Relaxed structures from a DFT study of one Hf atom on free-standing monolayer 1T-PtSe2 with one Pt vacancy

They can include metastable forms and reference structures, such as a clean host or a free molecule. Learned potentials proposed many of the starting structures, and made any amorphous part.

A slab (HfPt15Se32, net moment 2 μB), relaxed in r2SCAN+rVV10:
48
Lattice="14.737 0 0 -7.3685 12.7626 0 0 0 17" pbc="T T F"
Se 12.705 1.178 6.926
Se 1.891 1.122 7.06
Se 7.323 10.605 7.127
Se 5.502 1.071 7.176
Se 9.193 1.064 7.178
Se 3.621 4.245 7.194
Se -0.029 4.269 7.192
Se 7.334 4.27 7.167
Se 11.044 4.259 7.184
Se -1.872 7.459 7.193
Se 1.8 7.46 7.198
Se 5.491 7.475 7.19
Se 9.18 7.465 7.183
Se -3.721 10.65 7.186
Se -0.031 10.647 7.19
Se 3.655 10.642 7.188
Pt 3.648 0.017 8.495
Pt 7.344 0.013 8.51
Pt 11.039 0.016 8.494
Hf 14.54 0.226 8.508
Pt 1.798 3.193 8.527
Pt 5.491 3.202 8.5
Pt 9.18 3.204 8.494
Pt 12.869 3.19 8.507
Pt -0.035 6.393 8.523
Pt 3.648 6.388 8.508
Pt 7.335 6.398 8.504
Pt 11.021 6.392 8.51
Pt -1.879 9.588 8.513
Pt 1.811 9.586 8.52
Pt 5.49 9.587 8.526
Pt 9.168 9.6 8.507
Se 3.654 2.134 9.831
Se 7.339 2.148 9.821
Se 11.018 2.139 9.826
Se -1.879 5.302 9.832
Se 1.813 5.317 9.842
Se 5.493 5.329 9.829
Se 9.174 5.327 9.824
Se -3.727 8.525 9.834
Se 3.652 8.511 9.843
Se 7.337 8.524 9.832
Se -1.885 11.722 9.83
Se 1.845 11.729 9.824
Se -0.036 8.524 9.851
Se -5.527 11.705 9.878
Se 5.397 11.652 9.988
Se -0.042 2.313 10.074

A slab (HfPt15Se32), relaxed in r2SCAN+rVV10:
48
Lattice="14.737 0 0 -7.3685 12.7626 0 0 0 17" pbc="T T F"
Se -6.597 12.073 6.541
Se 2.209 1.054 7.143
Se 12.666 1.094 7.354
Se 5.592 0.984 7.514
Se -0.053 4.166 7.488
Se 3.668 4.165 7.488
Se 7.367 4.201 7.534
Se -1.853 7.376 7.535
Se 1.838 7.384 7.525
Se -3.724 10.532 7.546
Se 9.238 0.97 7.588
Se 11.034 4.197 7.556
Se 9.175 7.436 7.59
Se 5.545 7.465 7.604
Se 0.012 10.556 7.563
Se 3.747 10.557 7.609
Pt 1.792 3.069 8.778
Pt 5.519 3.121 8.838
Pt -0.009 6.297 8.833
Pt 3.675 6.303 8.843
Pt -3.65 12.692 8.792
Pt 9.195 3.127 8.877
Pt 12.854 3.121 8.86
Pt 7.358 6.328 8.897
Pt 11.038 6.324 8.874
Pt -1.856 9.491 8.869
Pt 1.865 9.492 8.883
Pt 9.185 9.502 8.949
Pt 0.016 12.683 8.888
Pt 3.687 12.694 8.922
Hf 7.045 12.67 8.886
Pt 5.553 9.513 8.986
Se 3.656 2.047 10.117
Se 1.82 5.167 10.114
Se 7.346 2.067 10.193
Se 11.03 2.078 10.226
Se -1.835 5.244 10.185
Se 5.504 5.238 10.181
Se 9.198 5.253 10.204
Se -3.646 8.426 10.212
Se -0.001 8.392 10.21
Se 7.374 8.455 10.24
Se -1.861 11.618 10.188
Se 1.848 11.61 10.234
Se -5.501 11.67 10.172
Se -0.01 2.112 10.256
Se 3.578 8.338 10.265
Se 5.39 11.532 10.459

A slab (HfPt15Se32, net moment 2 μB), relaxed in r2SCAN+rVV10:
48
Lattice="14.737 0 0 -7.3685 12.7626 0 0 0 17" pbc="T T F"
Se 3.658 4.124 6.526
Se 7.337 4.109 6.536
Se 11.015 4.097 6.52
Se -1.887 7.385 6.474
Se 1.814 7.38 6.47
Se 5.552 7.379 6.492
Se 9.101 7.398 6.499
Se -0.043 10.562 6.52
Se 5.385 0.931 6.626
Se 9.224 0.944 6.592
Se -0.042 4.179 6.57
Se -3.833 10.567 6.604
Se 3.756 10.574 6.565
Se 1.745 0.958 6.687
Se 13.015 0.881 6.803
Pt -0.04 6.346 7.827
Pt 3.673 6.318 7.789
Pt 7.329 6.258 7.849
Pt 10.991 6.3 7.772
Pt -1.914 9.497 7.832
Pt 1.843 9.5 7.816
Pt 5.479 3.078 7.892
Pt 9.182 3.073 7.893
Pt 5.559 9.443 7.917
Pt -0.048 12.662 7.878
Pt 12.872 3.134 7.962
Pt 1.798 3.181 7.953
Pt 9.103 9.446 7.959
Pt -3.775 12.647 8.017
Pt 3.681 12.647 7.973
Hf 7.591 12.238 8.258
Se -1.932 5.331 9.141
Se 1.849 5.345 9.15
Se 3.615 8.389 9.146
Se -0.031 8.454 9.149
Se 7.33 2.024 9.219
Se 5.477 5.228 9.163
Se 9.19 5.229 9.16
Se -3.643 8.329 9.178
Se 7.319 8.342 9.219
Se -1.87 11.59 9.216
Se 1.784 11.587 9.196
Se 11.025 2.042 9.268
Se 3.624 2.068 9.288
Se 5.339 11.402 9.403
Se -0.033 2.845 9.613
Se -5.23 11.22 9.632
Se 0.294 0.754 10.53

A slab (HfPt15Se32, net moment 2 μB), relaxed in r2SCAN+rVV10:
48
Lattice="14.737 0 0 -7.3685 12.7626 0 0 0 17" pbc="T T F"
Se 7.373 4.082 6.238
Se -1.836 7.34 6.213
Se 1.845 7.339 6.214
Se 5.568 7.337 6.2
Se 9.177 7.341 6.202
Se 5.481 0.912 6.308
Se 9.267 0.912 6.308
Se 0.006 4.119 6.343
Se 3.664 4.082 6.28
Se 11.082 4.084 6.278
Se -3.76 10.542 6.281
Se 0.005 10.525 6.254
Se 3.769 10.542 6.28
Se 1.778 0.924 6.384
Se 12.967 0.924 6.38
Pt 7.373 6.239 7.541
Pt 3.709 6.272 7.518
Pt 11.036 6.274 7.517
Pt 5.53 3.054 7.599
Pt 9.217 3.054 7.598
Pt 0.005 6.299 7.573
Pt 5.564 9.409 7.596
Pt 9.18 9.412 7.598
Pt -1.87 9.462 7.553
Pt 1.88 9.462 7.553
Pt 0.005 12.63 7.601
Pt 1.865 3.097 7.715
Pt 12.882 3.099 7.714
Pt -3.713 12.627 7.673
Pt 3.723 12.627 7.674
Hf -0.002 0.258 8.267
Se 7.374 2.003 8.921
Se 5.531 5.206 8.878
Se 9.215 5.207 8.878
Se -1.885 5.315 8.916
Se 1.893 5.313 8.917
Se -3.632 8.334 8.888
Se 3.642 8.333 8.887
Se 0.005 8.408 8.89
Se 7.372 8.352 8.865
Se -1.844 11.56 8.92
Se 1.855 11.56 8.92
Se 3.711 2.011 9.001
Se 11.036 2.013 9.001
Se -5.442 11.393 9.067
Se 5.448 11.384 9.068
Se 0.002 2.775 9.399
Se -0.033 0.91 10.8

A slab (HfPt15Se32, net moment 2 μB), relaxed in r2SCAN+rVV10:
48
Lattice="14.737 0 0 -7.3685 12.7626 0 0 0 17" pbc="T T F"
Se 12.731 1.148 6.926
Se 7.371 10.539 7.049
Se 1.872 1.096 7.126
Se 9.231 1.048 7.181
Se 5.521 1.058 7.179
Se 3.669 4.249 7.187
Se 11.071 4.249 7.175
Se 0.009 4.256 7.186
Se 7.366 4.254 7.164
Se -1.839 7.445 7.187
Se 9.221 7.441 7.172
Se 1.836 7.452 7.196
Se 5.53 7.484 7.19
Se -3.685 10.639 7.182
Se 0.001 10.632 7.191
Se 3.686 10.633 7.189
Pt 3.668 0.002 8.504
Pt 7.372 0.001 8.506
Pt 11.069 0.001 8.504
Hf 14.47 0.02 8.504
Pt 1.839 3.193 8.522
Pt 5.523 3.19 8.5
Pt 9.212 3.19 8.491
Pt 12.902 3.174 8.49
Pt -3.679 6.375 8.507
Pt 0.001 6.38 8.518
Pt 3.689 6.389 8.505
Pt 7.37 6.384 8.495
Pt -1.846 9.575 8.511
Pt 1.844 9.575 8.521
Pt 5.532 9.588 8.522
Pt 9.207 9.573 8.49
Se 3.684 2.125 9.829
Se 7.37 2.133 9.821
Se 11.054 2.131 9.822
Se -1.838 5.279 9.822
Se 1.852 5.323 9.841
Se 5.529 5.319 9.825
Se 9.205 5.312 9.817
Se -3.698 8.514 9.826
Se -0.003 8.511 9.849
Se 3.7 8.514 9.838
Se 7.377 8.51 9.826
Se -1.849 11.707 9.831
Se 1.865 11.718 9.829
Se -5.502 11.673 9.877
Se 0.004 2.237 9.977
Se 5.369 11.62 10.074

A slab (HfPt15Se32, net moment 2 μB), relaxed in r2SCAN+rVV10:
48
Lattice="14.737 0 0 -7.3685 12.7626 0 0 0 17" pbc="T T F"
Se 5.459 1.016 6.325
Se 9.199 1.034 6.267
Se -0.018 4.212 6.334
Se 3.605 4.159 6.337
Se 7.325 4.211 6.284
Se 11.025 4.193 6.259
Se -1.869 7.433 6.258
Se 1.825 7.413 6.261
Se 5.525 7.454 6.32
Se 9.119 7.484 6.321
Se -0.021 10.603 6.275
Se 3.758 10.608 6.305
Se 1.813 0.966 6.36
Se 13.008 0.971 6.429
Se -3.803 10.605 6.376
Pt 5.495 3.149 7.635
Pt 9.185 3.152 7.605
Pt 3.656 6.342 7.598
Pt 7.328 6.335 7.635
Pt -0.027 6.372 7.601
Pt 11.009 6.356 7.56
Pt -1.885 9.545 7.609
Pt 1.858 9.547 7.581
Pt -0.009 12.726 7.602
Pt 3.689 12.726 7.631
Pt 1.788 3.149 7.722
Pt 12.866 3.199 7.672
Pt 5.529 9.512 7.703
Pt -3.693 12.736 7.728
Pt 9.123 9.492 7.767
Hf 0.156 0.235 8.257
Se 7.353 2.091 8.938
Se 1.812 5.325 8.947
Se 5.488 5.275 8.948
Se 9.195 5.283 8.925
Se -1.905 5.353 8.915
Se -0.01 8.486 8.927
Se 1.833 11.668 8.909
Se 3.675 2.104 9.038
Se 11.009 2.103 8.951
Se -3.594 8.377 8.989
Se 3.594 8.429 8.95
Se 7.311 8.44 9.009
Se -1.811 11.662 8.962
Se 5.392 11.591 9.066
Se -0.11 2.535 9.318
Se -5.05 11.317 9.326
Se -6.551 12.395 10.742

A slab (HfPt15Se32, net moment 2 μB), relaxed in r2SCAN+rVV10:
48
Lattice="14.737 0 0 -7.3685 12.7626 0 0 0 17" pbc="T T F"
Se 7.369 4.109 6.238
Se -1.84 7.366 6.213
Se 1.841 7.367 6.213
Se 5.565 7.369 6.203
Se 9.174 7.363 6.2
Se 5.475 0.939 6.308
Se 9.26 0.94 6.307
Se -0.001 4.146 6.343
Se 3.66 4.111 6.278
Se 11.079 4.109 6.279
Se -3.764 10.569 6.279
Se 0 10.552 6.253
Se 3.765 10.569 6.28
Se 1.775 0.951 6.38
Se 12.965 0.95 6.384
Pt 3.706 6.301 7.517
Pt 7.369 6.266 7.542
Pt 11.033 6.299 7.518
Pt 5.525 3.081 7.598
Pt 9.212 3.081 7.599
Pt 0 6.326 7.573
Pt 5.562 9.439 7.598
Pt 9.178 9.436 7.595
Pt -1.875 9.489 7.553
Pt 1.875 9.489 7.552
Pt 0 12.657 7.6
Pt 1.86 3.126 7.714
Pt 12.877 3.123 7.715
Pt -3.718 12.654 7.674
Pt 3.717 12.654 7.672
Hf 0.008 0.284 8.266
Se 7.368 2.03 8.92
Se 5.526 5.234 8.878
Se 9.211 5.233 8.879
Se -1.888 5.34 8.917
Se 1.89 5.342 8.916
Se -3.637 8.36 8.886
Se 0.001 8.435 8.889
Se 3.637 8.361 8.888
Se 7.37 8.379 8.865
Se -1.849 11.587 8.92
Se 1.849 11.587 8.919
Se 3.706 2.04 9.001
Se 11.031 2.038 9.001
Se -5.442 11.41 9.068
Se 5.447 11.421 9.066
Se 0.004 2.802 9.399
Se 0.041 0.936 10.8
